Relaxed structures from a DFT study of these cases:
- MoO2Cl2 adsorbed on a full inhibitor layer of HCOOH (bound by HCOOH → CHO2* + ½ H2; 7.2 per nm²) on bare Mo(110)
- the reaction MoO2Cl2 → MoOCl2* + O* at a full inhibitor layer of HCOOH (bound by HCOOH → CHO2* + ½ H2; 7.2 per nm²) on bare Mo(110)
- the reaction MoO2Cl2 → MoO2Cl* + Cl* at a full inhibitor layer of HCOOH (bound by HCOOH → CHO2* + ½ H2; 7.2 per nm²) on bare Mo(110)
- MoO2Cl2 adsorbed on a full inhibitor layer of HCOOH (bound by HCOOH → CHO2* + ½ H2; 7.2 per nm²), less one molecule per cell, on bare Mo(110)
- the reaction MoO2Cl2 → MoO2Cl* + Cl* at a full inhibitor layer of HCOOH (bound by HCOOH → CHO2* + ½ H2; 7.2 per nm²), less one molecule per cell, on bare Mo(110)

They can include metastable forms and reference structures, such as a clean host or a free molecule. Learned potentials proposed many of the starting structures, and made any amorphous part.

A slab (C11Cl2H11Mo89O24, net moment 0.6 μB), relaxed in r2SCAN+rVV10 with the first 44 atoms held:
137
Lattice="12.9631 0 0 -6.1003 11.8623 0 0 0 27.5" pbc="T T F"
Mo 6.482 0 6
Mo 9.15 0.539 6
Mo 11.819 1.078 6
Mo 1.525 1.618 6
Mo 4.194 2.157 6
Mo 6.863 2.696 6
Mo 9.532 3.235 6
Mo -0.762 3.774 6
Mo 1.906 4.314 6
Mo 4.575 4.853 6
Mo 7.244 5.392 6
Mo -3.05 5.931 6
Mo -0.381 6.47 6
Mo 2.288 7.01 6
Mo 4.957 7.549 6
Mo 7.625 8.088 6
Mo -2.669 8.627 6
Mo 0 9.166 6
Mo 2.669 9.706 6
Mo 5.338 10.245 6
Mo -4.957 10.784 6
Mo -2.288 11.323 6
Mo 0 0 8.223
Mo 2.669 0.539 8.223
Mo 5.338 1.078 8.223
Mo 8.007 1.618 8.223
Mo 10.676 2.157 8.223
Mo 0.381 2.696 8.223
Mo 3.05 3.235 8.223
Mo 5.719 3.774 8.223
Mo 8.388 4.314 8.223
Mo -1.906 4.853 8.223
Mo 0.763 5.392 8.223
Mo 3.431 5.931 8.223
Mo 6.1 6.47 8.223
Mo 8.769 7.01 8.223
Mo -1.525 7.549 8.223
Mo 1.144 8.088 8.223
Mo 3.813 8.627 8.223
Mo 6.482 9.166 8.223
Mo -3.813 9.706 8.223
Mo -1.144 10.245 8.223
Mo 1.525 10.784 8.223
Mo 4.194 11.323 8.223
Mo 9.144 0.538 10.449
Mo 11.817 1.081 10.431
Mo 4.195 2.153 10.443
Mo 6.848 2.691 10.437
Mo 9.522 3.208 10.416
Mo 1.913 4.316 10.445
Mo 4.573 4.864 10.447
Mo 7.254 5.38 10.438
Mo 4.963 7.544 10.438
Mo 7.643 8.09 10.445
Mo -2.668 8.638 10.44
Mo 2.685 9.711 10.433
Mo 5.343 10.248 10.443
Mo -2.291 11.327 10.431
Mo 1.524 1.623 10.464
Mo -0.77 3.788 10.472
Mo -3.048 5.928 10.488
Mo -0.375 6.477 10.457
Mo 2.285 7.017 10.46
Mo -0.004 9.176 10.456
Mo -4.959 10.79 10.463
Mo 0.385 11.854 10.451
Mo 12.957 0.003 12.648
Mo 2.667 0.541 12.642
Mo 5.275 1.094 12.624
Mo 8.041 1.612 12.634
Mo 10.673 2.143 12.631
Mo 0.391 2.725 12.624
Mo 3.025 3.283 12.611
Mo 5.706 3.747 12.624
Mo 8.339 4.266 12.601
Mo 3.477 5.934 12.644
Mo 6.122 6.481 12.585
Mo 8.812 6.956 12.638
Mo 1.236 8.187 12.62
Mo 3.82 8.659 12.632
Mo 6.528 9.134 12.616
Mo -3.808 9.695 12.626
Mo -1.16 10.252 12.647
Mo 1.493 10.792 12.648
Mo 4.259 11.313 12.623
Mo -1.966 4.768 12.651
Mo 0.794 5.42 12.693
Mo -1.565 7.619 12.682
O -0.85 6.041 13.668
O 0.235 0.106 14.721
O 2.436 0.464 14.722
O 5.242 1.306 14.71
O 8.018 1.384 14.716
O 10.8 2.269 14.717
O 0.601 2.976 14.716
O 2.81 3.264 14.707
O 5.532 3.515 14.701
O 8.073 4.416 14.679
O 1.349 5.714 14.732
O 3.849 6.074 14.722
O 6.035 6.41 14.672
O 1.185 7.938 14.708
O 3.956 8.899 14.714
O 6.712 9.141 14.702
O -4.058 9.493 14.708
O -1.204 10.095 14.728
O 1.519 11.052 14.726
O 4.29 11.104 14.711
O 8.835 6.508 14.876
O -2.169 4.478 14.988
O -1.736 7.948 14.961
C 1.336 0.287 15.308
C 7.819 0.29 15.305
C 5.354 2.418 15.29
C 1.702 3.196 15.294
C 8.189 5.478 15.315
C 4.95 6.239 15.289
C 1.374 6.835 15.294
C 7.813 9.272 15.296
C 4.155 9.998 15.295
C 10.851 3.279 15.441
C -1.416 9.097 15.436
H 7.785 5.532 16.325
H 1.335 0.287 16.404
H 7.822 0.295 16.401
H 5.299 2.43 16.384
H 1.687 3.32 16.382
H 4.978 6.237 16.384
Mo -2.22 6.269 16.372
H 1.584 6.864 16.365
H 7.831 9.187 16.386
H 4.209 9.991 16.39
H 10.945 3.147 16.519
H -1.324 9.194 16.518
O -0.658 6.152 16.897
Cl -3.179 7.942 17.696
Cl 9.717 4.777 17.887

A slab (C11Cl2H11Mo89O24), relaxed in r2SCAN+rVV10 with the first 44 atoms held:
137
Lattice="12.9631 0 0 -6.1003 11.8623 0 0 0 27.5" pbc="T T F"
Mo 6.482 0 6
Mo 9.15 0.539 6
Mo 11.819 1.078 6
Mo 1.525 1.618 6
Mo 4.194 2.157 6
Mo 6.863 2.696 6
Mo 9.532 3.235 6
Mo -0.762 3.774 6
Mo 1.906 4.314 6
Mo 4.575 4.853 6
Mo 7.244 5.392 6
Mo -3.05 5.931 6
Mo -0.381 6.47 6
Mo 2.288 7.01 6
Mo 4.957 7.549 6
Mo 7.625 8.088 6
Mo -2.669 8.627 6
Mo 0 9.166 6
Mo 2.669 9.706 6
Mo 5.338 10.245 6
Mo -4.957 10.784 6
Mo -2.288 11.323 6
Mo 0 0 8.223
Mo 2.669 0.539 8.223
Mo 5.338 1.078 8.223
Mo 8.007 1.618 8.223
Mo 10.676 2.157 8.223
Mo 0.381 2.696 8.223
Mo 3.05 3.235 8.223
Mo 5.719 3.774 8.223
Mo 8.388 4.314 8.223
Mo -1.906 4.853 8.223
Mo 0.763 5.392 8.223
Mo 3.431 5.931 8.223
Mo 6.1 6.47 8.223
Mo 8.769 7.01 8.223
Mo -1.525 7.549 8.223
Mo 1.144 8.088 8.223
Mo 3.813 8.627 8.223
Mo 6.482 9.166 8.223
Mo -3.813 9.706 8.223
Mo -1.144 10.245 8.223
Mo 1.525 10.784 8.223
Mo 4.194 11.323 8.223
Mo 11.817 1.087 10.441
Mo 4.198 2.153 10.444
Mo 6.856 2.693 10.45
Mo 9.535 3.227 10.44
Mo -0.764 3.778 10.446
Mo 1.904 4.31 10.446
Mo 4.575 4.858 10.441
Mo 7.256 5.382 10.448
Mo 2.28 7.017 10.441
Mo 4.958 7.539 10.438
Mo 7.629 8.089 10.443
Mo -0.008 9.174 10.444
Mo 2.677 9.708 10.44
Mo 5.334 10.247 10.444
Mo -2.289 11.326 10.427
Mo 9.15 0.549 10.459
Mo 1.525 1.62 10.462
Mo 9.913 5.921 10.462
Mo -0.378 6.474 10.453
Mo -2.664 8.623 10.454
Mo -4.961 10.786 10.459
Mo 0.388 11.857 10.45
Mo -0.001 0.003 12.635
Mo 2.666 0.537 12.64
Mo 5.271 1.08 12.626
Mo 8.047 1.612 12.639
Mo 0.386 2.713 12.636
Mo 3.024 3.269 12.617
Mo 5.726 3.754 12.628
Mo 8.357 4.283 12.644
Mo -1.874 4.844 12.635
Mo 0.759 5.437 12.633
Mo 3.455 5.93 12.617
Mo 6.085 6.465 12.61
Mo 8.78 6.974 12.636
Mo -1.564 7.576 12.649
Mo 1.175 8.12 12.616
Mo 3.807 8.635 12.617
Mo 6.502 9.128 12.612
Mo -3.831 9.699 12.619
Mo -1.153 10.271 12.638
Mo 1.483 10.786 12.631
Mo 4.255 11.299 12.616
Mo 10.701 2.15 12.657
O 0.228 0.093 14.726
O 2.428 0.457 14.721
O 5.24 1.305 14.711
O 8 1.349 14.727
O 10.74 2.123 14.72
O 0.617 2.919 14.72
O 2.811 3.29 14.703
O 5.583 3.508 14.702
O 8.265 4.513 14.713
O 1.009 5.741 14.674
O 3.684 6.027 14.699
O 5.88 6.357 14.696
O 8.592 6.716 14.691
O -1.549 7.894 14.713
O 1.218 7.954 14.702
O 3.929 8.828 14.702
O 6.712 9.115 14.706
O -4.058 9.493 14.7
O -1.258 10.1 14.709
O 1.492 11.017 14.713
O 4.255 11.029 14.708
Cl -1.77 4.991 15.094
C 1.331 0.283 15.309
C 7.779 0.251 15.302
C 5.378 2.414 15.29
C 1.708 3.183 15.297
C 8.381 5.626 15.292
C 4.783 6.189 15.286
C 1.156 6.836 15.279
C -1.425 9.001 15.298
C 7.822 9.226 15.287
C 4.117 9.92 15.29
C 11.017 1.746 15.864
H 11.082 0.675 16.07
H 7.749 0.249 16.398
H 1.33 0.299 16.406
H 5.32 2.429 16.384
H 1.692 3.32 16.383
H 8.302 5.653 16.381
H 4.785 6.181 16.381
H 1.222 6.804 16.37
H -1.457 9.004 16.393
H 7.849 9.098 16.374
H 4.158 9.909 16.386
O 11.227 2.509 16.864
Mo -1.44 4.422 17.514
O 0.123 5.073 17.514
O -2.581 5.626 17.841
Cl -1.426 3.422 19.594

A slab (C11Cl2H11Mo89O24), relaxed in r2SCAN+rVV10 with the first 44 atoms held:
137
Lattice="12.9631 0 0 -6.1003 11.8623 0 0 0 27.5" pbc="T T F"
Mo 6.482 0 6
Mo 9.15 0.539 6
Mo 11.819 1.078 6
Mo 1.525 1.618 6
Mo 4.194 2.157 6
Mo 6.863 2.696 6
Mo 9.532 3.235 6
Mo -0.762 3.774 6
Mo 1.906 4.314 6
Mo 4.575 4.853 6
Mo 7.244 5.392 6
Mo -3.05 5.931 6
Mo -0.381 6.47 6
Mo 2.288 7.01 6
Mo 4.957 7.549 6
Mo 7.625 8.088 6
Mo -2.669 8.627 6
Mo 0 9.166 6
Mo 2.669 9.706 6
Mo 5.338 10.245 6
Mo -4.957 10.784 6
Mo -2.288 11.323 6
Mo 0 0 8.223
Mo 2.669 0.539 8.223
Mo 5.338 1.078 8.223
Mo 8.007 1.618 8.223
Mo 10.676 2.157 8.223
Mo 0.381 2.696 8.223
Mo 3.05 3.235 8.223
Mo 5.719 3.774 8.223
Mo 8.388 4.314 8.223
Mo -1.906 4.853 8.223
Mo 0.763 5.392 8.223
Mo 3.431 5.931 8.223
Mo 6.1 6.47 8.223
Mo 8.769 7.01 8.223
Mo -1.525 7.549 8.223
Mo 1.144 8.088 8.223
Mo 3.813 8.627 8.223
Mo 6.482 9.166 8.223
Mo -3.813 9.706 8.223
Mo -1.144 10.245 8.223
Mo 1.525 10.784 8.223
Mo 4.194 11.323 8.223
Mo 11.817 1.086 10.437
Mo 4.199 2.153 10.443
Mo 9.54 3.235 10.443
Mo -0.762 3.778 10.439
Mo 1.903 4.309 10.448
Mo 4.574 4.859 10.441
Mo 7.256 5.383 10.447
Mo 2.279 7.016 10.443
Mo 4.957 7.539 10.439
Mo 7.627 8.09 10.441
Mo -2.666 8.624 10.45
Mo -0.007 9.171 10.442
Mo 2.679 9.708 10.442
Mo 5.332 10.247 10.443
Mo -2.288 11.324 10.426
Mo 0.387 11.855 10.445
Mo 9.149 0.548 10.456
Mo 1.526 1.617 10.463
Mo 6.857 2.694 10.451
Mo 9.91 5.923 10.458
Mo -0.384 6.467 10.459
Mo -4.961 10.787 10.46
Mo 2.671 0.54 12.64
Mo 5.273 1.075 12.619
Mo 8.048 1.605 12.633
Mo 10.71 2.159 12.64
Mo 0.387 2.709 12.638
Mo 3.028 3.27 12.615
Mo 5.726 3.751 12.629
Mo 8.361 4.292 12.644
Mo 0.758 5.429 12.63
Mo 3.455 5.93 12.619
Mo 6.086 6.463 12.609
Mo 8.776 6.982 12.63
Mo -1.565 7.578 12.639
Mo 1.178 8.118 12.62
Mo 3.81 8.639 12.624
Mo 6.501 9.127 12.614
Mo -3.832 9.701 12.616
Mo -1.153 10.267 12.635
Mo 1.486 10.782 12.62
Mo 4.252 11.3 12.625
Mo 6.86 11.857 12.634
Mo -1.881 4.847 12.7
O 0.237 0.067 14.708
O 2.432 0.459 14.714
O 5.236 1.293 14.706
O 7.979 1.312 14.724
O 10.867 1.886 14.718
O 0.632 2.899 14.706
O 2.822 3.292 14.701
O 5.588 3.494 14.704
O 8.242 4.542 14.721
O 1.019 5.725 14.683
O 3.689 6.036 14.702
O 5.888 6.355 14.696
O 8.604 6.738 14.693
O -1.552 7.889 14.709
O 1.211 7.943 14.711
O 3.937 8.854 14.706
O 6.715 9.11 14.704
O -4.056 9.499 14.698
O -1.263 10.097 14.704
O 1.477 10.981 14.706
O 4.247 11.06 14.711
Cl -1.751 4.942 15.038
C 7.757 0.209 15.3
C 1.331 0.266 15.296
C 5.38 2.399 15.289
C 1.715 3.167 15.287
C 8.399 5.653 15.3
C 4.791 6.193 15.287
C 1.15 6.822 15.282
C -1.429 8.997 15.292
C 7.823 9.232 15.284
C 4.12 9.952 15.293
H 9.419 3.05 15.556
C 10.244 2.351 15.675
H 7.725 0.208 16.396
H 1.327 0.27 16.392
H 5.328 2.409 16.384
H 1.697 3.283 16.376
H 8.35 5.668 16.392
H 4.795 6.186 16.382
H 1.21 6.801 16.375
H -1.462 9.004 16.386
H 7.847 9.115 16.373
H 4.165 9.946 16.388
O 10.546 1.972 16.892
O 9.083 4.184 18.215
Mo 9.738 2.654 18.528
Cl 8.08 1.148 18.983
O 10.889 2.692 19.762

A slab (C10Cl2H10Mo89O22), relaxed in r2SCAN+rVV10 with the first 44 atoms held:
133
Lattice="12.9631 0 0 -6.1003 11.8623 0 0 0 25" pbc="T T F"
Mo 6.482 0 6
Mo 9.15 0.539 6
Mo 11.819 1.078 6
Mo 1.525 1.618 6
Mo 4.194 2.157 6
Mo 6.863 2.696 6
Mo 9.532 3.235 6
Mo -0.762 3.774 6
Mo 1.906 4.314 6
Mo 4.575 4.853 6
Mo 7.244 5.392 6
Mo -3.05 5.931 6
Mo -0.381 6.47 6
Mo 2.288 7.01 6
Mo 4.957 7.549 6
Mo 7.625 8.088 6
Mo -2.669 8.627 6
Mo 0 9.166 6
Mo 2.669 9.706 6
Mo 5.338 10.245 6
Mo -4.957 10.784 6
Mo -2.288 11.323 6
Mo 0 0 8.223
Mo 2.669 0.539 8.223
Mo 5.338 1.078 8.223
Mo 8.007 1.618 8.223
Mo 10.676 2.157 8.223
Mo 0.381 2.696 8.223
Mo 3.05 3.235 8.223
Mo 5.719 3.774 8.223
Mo 8.388 4.314 8.223
Mo -1.906 4.853 8.223
Mo 0.763 5.392 8.223
Mo 3.431 5.931 8.223
Mo 6.1 6.47 8.223
Mo 8.769 7.01 8.223
Mo -1.525 7.549 8.223
Mo 1.144 8.088 8.223
Mo 3.813 8.627 8.223
Mo 6.482 9.166 8.223
Mo -3.813 9.706 8.223
Mo -1.144 10.245 8.223
Mo 1.525 10.784 8.223
Mo 4.194 11.323 8.223
Mo 4.212 2.17 10.434
Mo 9.538 3.226 10.445
Mo -0.759 3.779 10.448
Mo 1.911 4.315 10.437
Mo 4.579 4.865 10.443
Mo 7.251 5.383 10.448
Mo 9.909 5.924 10.449
Mo -0.377 6.472 10.449
Mo 2.28 7.017 10.447
Mo 4.959 7.543 10.445
Mo -0.014 9.176 10.449
Mo 2.679 9.706 10.443
Mo -4.97 10.762 10.43
Mo -2.302 11.329 10.441
Mo 9.145 0.542 10.454
Mo 11.818 1.08 10.455
Mo 1.519 1.605 10.464
Mo 6.86 2.693 10.45
Mo 7.625 8.09 10.452
Mo -2.666 8.624 10.457
Mo 5.341 10.262 10.468
Mo 0.384 11.856 10.451
Mo 2.652 0.52 12.524
Mo 5.271 1.074 12.611
Mo 8.057 1.609 12.647
Mo 10.681 2.136 12.624
Mo 0.423 2.717 12.605
Mo 3.051 3.259 12.604
Mo 5.735 3.748 12.639
Mo 8.358 4.286 12.632
Mo -1.871 4.835 12.616
Mo 0.748 5.429 12.642
Mo 3.451 5.924 12.621
Mo 6.078 6.467 12.631
Mo 8.78 6.965 12.628
Mo -1.569 7.551 12.636
Mo 1.173 8.107 12.62
Mo 3.802 8.654 12.631
Mo 6.5 9.143 12.624
Mo -3.836 9.73 12.634
Mo 1.488 10.785 12.623
Mo 4.229 11.313 12.631
Mo -1.161 10.252 12.66
Mo -0.015 0.04 12.782
O 12.795 0.253 14.673
O 5.179 1.28 14.709
O 7.939 1.34 14.709
O 0.655 2.954 14.668
O 2.863 3.131 14.701
O 5.603 3.471 14.709
O -1.906 4.536 14.717
O 8.331 4.49 14.721
O 0.867 5.709 14.714
O 3.654 6.015 14.715
O 5.855 6.348 14.715
O 8.645 6.698 14.708
O -1.582 7.78 14.722
O 1.182 7.916 14.713
O 3.852 8.908 14.713
O 6.733 9.127 14.703
O -4.042 9.531 14.701
O -1.274 9.99 14.718
O 1.459 11.006 14.701
O 10.975 2.305 14.846
O 4.259 11.098 14.817
C 7.672 0.252 15.29
C 5.361 2.383 15.292
C 1.745 3.086 15.278
C 8.452 5.602 15.298
C 4.755 6.181 15.302
C 1.053 6.81 15.297
C -1.457 8.892 15.304
C 7.842 9.245 15.288
C 11.024 3.484 15.372
C 3.992 9.971 15.354
Mo 11.842 0.727 16.221
H 7.534 0.27 16.372
H 5.311 2.394 16.386
H 1.716 3.149 16.369
H 8.393 5.617 16.392
H 4.755 6.181 16.397
H 1.099 6.802 16.392
H -1.503 8.904 16.398
H 7.87 9.104 16.368
H 3.888 9.944 16.44
H 11.037 3.537 16.463
O -0.159 1.815 17.03
Cl 9.843 1.018 17.442
Cl 6.213 10.723 17.528

A slab (C10Cl2H10Mo89O22, net moment 0.8 μB), relaxed in r2SCAN+rVV10 with the first 44 atoms held:
133
Lattice="12.9631 0 0 -6.1003 11.8623 0 0 0 25" pbc="T T F"
Mo 6.482 0 6
Mo 9.15 0.539 6
Mo 11.819 1.078 6
Mo 1.525 1.618 6
Mo 4.194 2.157 6
Mo 6.863 2.696 6
Mo 9.532 3.235 6
Mo -0.762 3.774 6
Mo 1.906 4.314 6
Mo 4.575 4.853 6
Mo 7.244 5.392 6
Mo -3.05 5.931 6
Mo -0.381 6.47 6
Mo 2.288 7.01 6
Mo 4.957 7.549 6
Mo 7.625 8.088 6
Mo -2.669 8.627 6
Mo 0 9.166 6
Mo 2.669 9.706 6
Mo 5.338 10.245 6
Mo -4.957 10.784 6
Mo -2.288 11.323 6
Mo 0 0 8.223
Mo 2.669 0.539 8.223
Mo 5.338 1.078 8.223
Mo 8.007 1.618 8.223
Mo 10.676 2.157 8.223
Mo 0.381 2.696 8.223
Mo 3.05 3.235 8.223
Mo 5.719 3.774 8.223
Mo 8.388 4.314 8.223
Mo -1.906 4.853 8.223
Mo 0.763 5.392 8.223
Mo 3.431 5.931 8.223
Mo 6.1 6.47 8.223
Mo 8.769 7.01 8.223
Mo -1.525 7.549 8.223
Mo 1.144 8.088 8.223
Mo 3.813 8.627 8.223
Mo 6.482 9.166 8.223
Mo -3.813 9.706 8.223
Mo -1.144 10.245 8.223
Mo 1.525 10.784 8.223
Mo 4.194 11.323 8.223
Mo 4.212 2.169 10.435
Mo 9.538 3.227 10.445
Mo -0.76 3.779 10.446
Mo 1.912 4.314 10.437
Mo 4.578 4.865 10.443
Mo 7.251 5.384 10.448
Mo 9.908 5.924 10.45
Mo 2.28 7.017 10.448
Mo 4.959 7.542 10.445
Mo -0.013 9.176 10.45
Mo 2.68 9.706 10.444
Mo -4.968 10.763 10.428
Mo -2.301 11.328 10.44
Mo 9.145 0.543 10.454
Mo 11.817 1.078 10.451
Mo 1.518 1.603 10.462
Mo 6.86 2.694 10.451
Mo -0.376 6.471 10.45
Mo 7.627 8.091 10.453
Mo -2.665 8.622 10.456
Mo 5.343 10.263 10.468
Mo 0.385 11.856 10.452
Mo 2.649 0.518 12.523
Mo 5.271 1.073 12.607
Mo 8.055 1.612 12.647
Mo 10.681 2.138 12.626
Mo 0.418 2.716 12.597
Mo 3.052 3.261 12.604
Mo 5.734 3.749 12.638
Mo 8.357 4.287 12.632
Mo -1.873 4.836 12.614
Mo 0.75 5.427 12.643
Mo 3.449 5.925 12.623
Mo 6.078 6.465 12.627
Mo 8.779 6.966 12.629
Mo -1.568 7.55 12.635
Mo 1.176 8.107 12.621
Mo 3.8 8.655 12.634
Mo 6.504 9.145 12.62
Mo -3.831 9.729 12.633
Mo 1.49 10.784 12.624
Mo 4.231 11.32 12.632
Mo -1.158 10.251 12.659
Mo -0.014 0.042 12.803
O 12.819 0.216 14.687
O 5.173 1.276 14.706
O 7.932 1.343 14.709
O 0.646 2.935 14.665
O 2.855 3.116 14.698
O 5.596 3.468 14.708
O 8.328 4.486 14.72
O -1.909 4.552 14.714
O 0.868 5.704 14.715
O 3.655 6.018 14.715
O 5.857 6.347 14.712
O 8.648 6.693 14.709
O -1.58 7.779 14.722
O 1.185 7.91 14.714
O 3.86 8.918 14.714
O 6.734 9.125 14.698
O -4.041 9.53 14.698
O -1.27 9.988 14.716
O 1.459 11.008 14.701
O 10.961 2.321 14.842
O 4.263 11.109 14.817
C 7.663 0.255 15.289
C 5.351 2.38 15.29
C 1.737 3.06 15.276
C 8.454 5.597 15.298
C 4.757 6.182 15.301
C 1.055 6.804 15.298
C -1.453 8.89 15.303
C 7.841 9.243 15.284
C 11.012 3.5 15.368
C 4.008 9.98 15.355
Mo 11.834 0.751 16.232
H 7.512 0.275 16.369
H 5.294 2.391 16.384
H 1.709 3.104 16.367
H 8.401 5.606 16.393
H 4.76 6.184 16.396
H 1.099 6.796 16.393
H -1.496 8.903 16.397
H 7.87 9.098 16.364
H 3.921 9.95 16.443
H 11.018 3.554 16.459
O -0.207 1.863 17.056
Cl 9.825 0.998 17.443
Cl 6.258 10.76 17.537

A slab (C10Cl2H10Mo89O22), relaxed in r2SCAN+rVV10 with the first 44 atoms held:
133
Lattice="12.9631 0 0 -6.1003 11.8623 0 0 0 25" pbc="T T F"
Mo 6.482 0 6
Mo 9.15 0.539 6
Mo 11.819 1.078 6
Mo 1.525 1.618 6
Mo 4.194 2.157 6
Mo 6.863 2.696 6
Mo 9.532 3.235 6
Mo -0.762 3.774 6
Mo 1.906 4.314 6
Mo 4.575 4.853 6
Mo 7.244 5.392 6
Mo -3.05 5.931 6
Mo -0.381 6.47 6
Mo 2.288 7.01 6
Mo 4.957 7.549 6
Mo 7.625 8.088 6
Mo -2.669 8.627 6
Mo 0 9.166 6
Mo 2.669 9.706 6
Mo 5.338 10.245 6
Mo -4.957 10.784 6
Mo -2.288 11.323 6
Mo 0 0 8.223
Mo 2.669 0.539 8.223
Mo 5.338 1.078 8.223
Mo 8.007 1.618 8.223
Mo 10.676 2.157 8.223
Mo 0.381 2.696 8.223
Mo 3.05 3.235 8.223
Mo 5.719 3.774 8.223
Mo 8.388 4.314 8.223
Mo -1.906 4.853 8.223
Mo 0.763 5.392 8.223
Mo 3.431 5.931 8.223
Mo 6.1 6.47 8.223
Mo 8.769 7.01 8.223
Mo -1.525 7.549 8.223
Mo 1.144 8.088 8.223
Mo 3.813 8.627 8.223
Mo 6.482 9.166 8.223
Mo -3.813 9.706 8.223
Mo -1.144 10.245 8.223
Mo 1.525 10.784 8.223
Mo 4.194 11.323 8.223
Mo 11.818 1.079 10.426
Mo 6.849 2.688 10.45
Mo 9.539 3.226 10.445
Mo 1.914 4.312 10.445
Mo 4.574 4.859 10.443
Mo 7.25 5.38 10.441
Mo 9.906 5.927 10.446
Mo -0.372 6.476 10.448
Mo 2.284 7.021 10.442
Mo 4.955 7.539 10.441
Mo 7.62 8.085 10.435
Mo -2.667 8.623 10.45
Mo -0.006 9.181 10.448
Mo 2.673 9.712 10.448
Mo 5.325 10.243 10.436
Mo 6.478 -0.001 10.47
Mo 9.145 0.544 10.45
Mo 1.534 1.625 10.46
Mo 4.199 2.138 10.466
Mo -0.761 3.779 10.456
Mo -4.965 10.787 10.454
Mo -2.288 11.329 10.452
Mo 8.05 1.61 12.621
Mo 10.686 2.151 12.647
Mo 0.395 2.728 12.608
Mo 3.036 3.274 12.631
Mo 5.722 3.75 12.618
Mo 8.358 4.283 12.617
Mo -1.872 4.853 12.623
Mo 0.76 5.453 12.634
Mo 3.457 5.944 12.622
Mo 6.092 6.473 12.623
Mo 8.777 6.943 12.639
Mo -1.551 7.55 12.614
Mo 1.182 8.126 12.615
Mo 3.808 8.656 12.636
Mo 6.493 9.13 12.609
Mo -3.82 9.658 12.587
Mo 4.278 11.333 12.619
Mo -6.095 11.852 12.572
Mo 2.664 0.513 12.692
Mo 5.243 1.061 12.692
Mo -1.141 10.252 12.658
Mo 1.491 10.797 12.653
O -4.024 9.289 14.611
Cl 1.115 0.27 14.726
O 8.136 1.398 14.7
O 10.834 2.416 14.704
O 0.593 3.098 14.668
O 2.797 3.346 14.693
O 5.687 3.56 14.722
O 8.348 4.429 14.712
O -1.861 4.632 14.709
O 0.904 5.779 14.703
O 3.679 6.075 14.709
O 5.883 6.385 14.709
O 8.671 6.632 14.711
O -1.513 7.779 14.711
O 1.231 7.982 14.712
O 3.968 8.924 14.707
O 6.727 9.168 14.698
O 1.624 11.069 14.718
O 4.376 11.117 14.717
O 5.418 1.357 14.817
O -1.244 9.992 14.792
C 8.015 0.292 15.291
C 1.68 3.294 15.272
C 11.003 3.517 15.289
C 8.484 5.535 15.296
C 4.779 6.237 15.295
C 1.107 6.873 15.292
C -1.4 8.845 15.346
C 7.86 9.189 15.25
C 4.212 10.009 15.294
C 5.589 2.502 15.367
Mo -2.184 11.833 15.981
H 7.917 9.123 16.339
H 8.168 0.274 16.372
H 1.659 3.414 16.357
H 11.057 3.505 16.383
H 8.443 5.544 16.391
H 4.777 6.249 16.39
H 1.17 6.857 16.386
H -1.435 8.825 16.437
H 4.284 9.991 16.387
H 5.647 2.527 16.457
O 3.308 1.441 16.552
O -3.143 10.634 16.692
Cl -0.369 11.571 17.414
